Relaxed structures: Pm-3m ZrRh3(100) on Fm-3m Cu(100)

4 cells of ZrRh3(100) on 9 of Cu(100), with [001] along [011]; the film is strained by −3.5% and −3.5% in the plane and +3.6% along its normal. The learned potential PET-MAD placed the film on the substrate, for up to three pairs of terminations. DFT then relaxed up to 6 Å on each side of the interface, with the rest of the substrate held and the rest of the film rigid, and the same atoms of each slab alone.

The interface (63 Cu, 36 Rh and 12 Zr atoms), relaxed in r2SCAN+rVV10:
111
Lattice="7.5718 0 0 0 7.5718 0 0 0 35.84" pbc="T T F"
Cu 0 2.523 6.563
Cu 2.524 2.523 6.563
Cu 5.048 2.523 6.563
Cu 0 5.047 6.563
Cu 2.524 5.047 6.563
Cu 5.048 5.047 6.563
Cu 0 7.57 6.563
Cu 2.524 7.57 6.563
Cu 5.048 7.57 6.563
Cu 1.261 1.261 8.281
Cu 3.785 1.261 8.281
Cu 6.309 1.261 8.281
Cu 1.261 3.784 8.281
Cu 3.785 3.784 8.281
Cu 6.309 3.784 8.281
Cu 1.261 6.308 8.281
Cu 3.785 6.308 8.281
Cu 6.309 6.308 8.281
Cu 0.001 0.001 10.059
Cu 2.525 0.001 10.059
Cu 5.048 0.001 10.059
Cu 0.001 2.525 10.059
Cu 2.525 2.525 10.059
Cu 5.048 2.525 10.059
Cu 0.001 5.049 10.059
Cu 2.525 5.049 10.059
Cu 5.048 5.049 10.059
Cu 1.262 1.262 11.813
Cu 3.786 1.262 11.813
Cu 6.31 1.262 11.813
Cu 1.262 3.786 11.813
Cu 3.786 3.786 11.813
Cu 6.31 3.786 11.813
Cu 1.262 6.31 11.813
Cu 3.786 6.31 11.813
Cu 6.31 6.31 11.813
Cu 2.524 0.003 13.589
Cu 0.001 2.526 13.601
Cu 2.524 2.526 13.59
Cu 5.047 2.526 13.601
Cu 0 5.044 13.601
Cu 2.523 5.048 13.602
Cu 5.047 5.045 13.601
Cu 0 7.567 13.598
Cu 5.047 7.568 13.599
Cu 6.31 1.252 15.311
Cu 1.298 1.266 15.387
Cu 3.75 1.268 15.388
Cu 1.254 3.77 15.362
Cu 3.794 3.772 15.363
Cu 6.31 3.812 15.398
Cu 1.246 6.327 15.351
Cu 3.798 6.328 15.352
Cu 6.308 6.267 15.4
Cu 2.521 5.076 16.982
Cu 5.066 0.02 17.065
Cu 7.552 0.018 17.065
Cu 5.075 2.483 17.064
Cu 7.549 2.478 17.063
Cu 2.526 2.611 17.246
Cu 0.083 5.029 17.24
Cu 4.957 5.032 17.239
Cu 2.522 7.529 17.205
Rh 6.309 1.203 19.106
Rh 0.644 3.142 19.309
Rh 4.391 3.135 19.308
Rh 0.683 6.848 19.289
Rh 4.353 6.854 19.287
Rh 2.514 1.231 19.351
Rh 2.521 4.967 19.374
Rh 6.302 5.012 19.359
Rh 0.627 1.211 21.262
Rh 4.407 1.211 21.261
Zr 6.304 3.087 21.288
Rh 0.622 4.999 21.339
Rh 4.414 4.998 21.338
Zr 6.303 6.911 21.271
Zr 2.517 3.112 21.375
Zr 2.517 6.88 21.362
Rh 2.517 1.21 23.328
Rh 6.303 1.209 23.306
Rh 0.614 3.098 23.328
Rh 4.421 3.099 23.327
Rh 2.517 4.998 23.349
Rh 6.303 5 23.32
Rh 0.614 6.896 23.323
Rh 4.42 6.895 23.323
Zr 2.517 3.104 25.338
Zr 6.303 3.104 25.338
Zr 2.517 6.89 25.338
Zr 6.303 6.89 25.338
Rh 0.624 1.211 25.355
Rh 4.41 1.211 25.355
Rh 0.624 4.997 25.355
Rh 4.41 4.997 25.355
Rh 2.518 1.211 27.382
Rh 6.303 1.211 27.382
Rh 0.624 3.103 27.381
Rh 4.41 3.103 27.381
Rh 2.518 4.997 27.382
Rh 6.303 4.997 27.382
Rh 0.624 6.889 27.381
Rh 4.41 6.889 27.381
Zr 2.519 3.104 29.337
Zr 6.305 3.104 29.337
Zr 2.519 6.889 29.337
Zr 6.305 6.889 29.337
Rh 0.626 1.21 29.372
Rh 4.412 1.21 29.372
Rh 0.626 4.996 29.372
Rh 4.412 4.996 29.372

The strained slab of Pm-3m ZrRh3(100) alone (36 Rh and 12 Zr atoms), relaxed in r2SCAN+rVV10:
48
Lattice="7.5718 0 0 0 7.5718 0 0 0 23.04" pbc="T T F"
Rh 2.514 1.207 6.468
Rh 6.3 1.207 6.468
Rh 0.621 3.1 6.468
Rh 4.407 3.1 6.468
Rh 2.514 4.993 6.468
Rh 6.3 4.993 6.468
Rh 0.621 6.886 6.468
Rh 4.407 6.886 6.468
Rh 0.621 1.207 8.463
Rh 4.407 1.207 8.463
Zr 2.514 3.1 8.459
Zr 6.3 3.1 8.459
Rh 0.621 4.993 8.463
Rh 4.407 4.993 8.463
Zr 2.514 6.886 8.459
Zr 6.3 6.886 8.459
Rh 2.514 1.207 10.466
Rh 6.3 1.207 10.466
Rh 0.621 3.1 10.466
Rh 4.407 3.1 10.466
Rh 2.514 4.993 10.466
Rh 6.3 4.993 10.466
Rh 0.621 6.886 10.466
Rh 4.407 6.886 10.466
Rh 0.621 1.207 12.501
Rh 4.407 1.207 12.501
Zr 2.513 3.101 12.485
Zr 6.299 3.101 12.485
Rh 0.621 4.993 12.501
Rh 4.407 4.993 12.501
Zr 2.513 6.886 12.485
Zr 6.299 6.886 12.485
Rh 2.514 1.207 14.529
Rh 6.3 1.207 14.529
Rh 0.62 3.1 14.528
Rh 4.406 3.1 14.528
Rh 2.514 4.993 14.529
Rh 6.3 4.993 14.529
Rh 0.62 6.886 14.528
Rh 4.406 6.886 14.528
Rh 0.623 1.207 16.519
Rh 4.409 1.207 16.519
Zr 2.515 3.1 16.483
Zr 6.301 3.1 16.483
Rh 0.623 4.993 16.519
Rh 4.409 4.993 16.519
Zr 2.515 6.886 16.483
Zr 6.301 6.886 16.483

The interface (63 Cu, 36 Rh and 12 Zr atoms), relaxed in r2SCAN+rVV10:
111
Lattice="7.5718 0 0 0 7.5718 0 0 0 35.84" pbc="T T F"
Cu 0 2.523 6.503
Cu 2.524 2.523 6.503
Cu 5.048 2.523 6.503
Cu 0 5.047 6.503
Cu 2.524 5.047 6.503
Cu 5.048 5.047 6.503
Cu 0 7.57 6.503
Cu 2.524 7.57 6.503
Cu 5.048 7.57 6.503
Cu 1.261 1.261 8.221
Cu 3.785 1.261 8.221
Cu 6.309 1.261 8.221
Cu 1.261 3.784 8.221
Cu 3.785 3.784 8.221
Cu 6.309 3.784 8.221
Cu 1.261 6.308 8.221
Cu 3.785 6.308 8.221
Cu 6.309 6.308 8.221
Cu 0.001 0.001 9.999
Cu 2.525 0.001 9.999
Cu 5.048 0.001 9.999
Cu 0.001 2.525 9.999
Cu 2.525 2.525 9.999
Cu 5.048 2.525 9.999
Cu 0.001 5.049 9.999
Cu 2.525 5.049 9.999
Cu 5.048 5.049 9.999
Cu 1.262 1.262 11.752
Cu 3.786 1.262 11.752
Cu 6.31 1.262 11.752
Cu 1.262 3.786 11.752
Cu 3.786 3.786 11.752
Cu 6.31 3.786 11.752
Cu 1.262 6.31 11.752
Cu 3.786 6.31 11.752
Cu 6.31 6.31 11.752
Cu 2.523 0.001 13.538
Cu 5.056 0.001 13.525
Cu 7.563 0.001 13.524
Cu 2.523 2.532 13.524
Cu 5.047 2.525 13.529
Cu 7.571 2.524 13.529
Cu 2.523 5.04 13.525
Cu 5.047 5.048 13.528
Cu 7.571 5.048 13.528
Cu 6.306 3.789 15.248
Cu 6.309 1.228 15.331
Cu 1.243 1.278 15.271
Cu 3.8 1.282 15.268
Cu 1.296 3.785 15.33
Cu 3.748 3.786 15.333
Cu 1.242 6.294 15.268
Cu 3.803 6.293 15.264
Cu 6.31 6.347 15.332
Cu 2.526 7.567 16.903
Cu 5.071 2.55 17.018
Cu 7.542 2.553 17.016
Cu 5.069 5.029 17.019
Cu 7.546 5.021 17.017
Cu 0.123 0.004 17.171
Cu 4.921 0.005 17.156
Cu 2.518 2.398 17.169
Cu 2.52 5.17 17.157
Rh 0.643 1.868 19.274
Rh 4.34 1.867 19.265
Rh 0.647 5.747 19.268
Rh 4.336 5.747 19.259
Zr 6.279 3.807 19.379
Zr 2.49 0.024 19.539
Zr 6.279 0.021 19.496
Zr 2.489 3.805 19.496
Rh 6.277 1.926 21.334
Rh 0.586 3.807 21.335
Rh 4.396 3.807 21.33
Rh 6.277 5.688 21.331
Rh 0.59 0.021 21.42
Rh 4.393 0.021 21.416
Rh 2.491 1.923 21.419
Rh 2.491 5.691 21.417
Zr 2.491 0.021 23.415
Zr 6.276 0.021 23.4
Rh 0.594 1.918 23.421
Rh 4.388 1.919 23.42
Zr 2.491 3.808 23.4
Zr 6.277 3.807 23.388
Rh 0.594 5.696 23.42
Rh 4.389 5.695 23.419
Rh 0.598 0.021 25.433
Rh 4.384 0.021 25.433
Rh 2.491 1.915 25.433
Rh 6.277 1.915 25.433
Rh 0.598 3.807 25.433
Rh 4.384 3.807 25.433
Rh 2.491 5.7 25.433
Rh 6.277 5.7 25.433
Zr 2.489 0.023 27.451
Zr 6.275 0.023 27.451
Rh 0.597 1.915 27.457
Rh 4.383 1.915 27.457
Zr 2.489 3.808 27.451
Zr 6.275 3.808 27.451
Rh 0.597 5.701 27.457
Rh 4.383 5.701 27.457
Rh 0.6 0.019 29.394
Rh 4.385 0.019 29.394
Rh 2.493 1.915 29.394
Rh 6.279 1.915 29.394
Rh 0.6 3.805 29.394
Rh 4.385 3.805 29.394
Rh 2.493 5.701 29.394
Rh 6.279 5.701 29.394

The strained slab of Pm-3m ZrRh3(100) alone (36 Rh and 12 Zr atoms), relaxed in r2SCAN+rVV10:
48
Lattice="7.5718 0 0 0 7.5718 0 0 0 23.04" pbc="T T F"
Rh 0.594 1.917 6.503
Rh 4.38 1.917 6.503
Rh 0.594 5.702 6.503
Rh 4.38 5.702 6.503
Zr 2.487 0.024 6.563
Zr 6.273 0.024 6.563
Zr 2.487 3.809 6.563
Zr 6.273 3.809 6.563
Rh 0.594 0.024 8.507
Rh 4.38 0.024 8.507
Rh 2.487 1.917 8.507
Rh 6.273 1.917 8.507
Rh 0.594 3.809 8.507
Rh 4.38 3.809 8.507
Rh 2.487 5.702 8.507
Rh 6.273 5.702 8.507
Zr 2.487 0.024 10.502
Zr 6.273 0.024 10.502
Zr 2.487 3.809 10.502
Zr 6.273 3.809 10.502
Rh 0.594 1.917 10.559
Rh 4.38 1.917 10.559
Rh 0.594 5.702 10.559
Rh 4.38 5.702 10.559
Rh 0.594 0.023 12.557
Rh 4.38 0.023 12.557
Rh 2.487 1.917 12.557
Rh 6.273 1.917 12.557
Rh 0.594 3.809 12.557
Rh 4.38 3.809 12.557
Rh 2.487 5.703 12.557
Rh 6.273 5.703 12.557
Zr 2.485 0.025 14.574
Zr 6.271 0.025 14.574
Rh 0.594 1.918 14.581
Rh 4.379 1.918 14.581
Zr 2.485 3.811 14.574
Zr 6.271 3.811 14.574
Rh 0.594 5.704 14.581
Rh 4.379 5.704 14.581
Rh 0.596 0.022 16.517
Rh 4.382 0.022 16.517
Rh 2.489 1.918 16.517
Rh 6.275 1.918 16.517
Rh 0.596 3.808 16.517
Rh 4.382 3.808 16.517
Rh 2.489 5.703 16.517
Rh 6.275 5.703 16.517
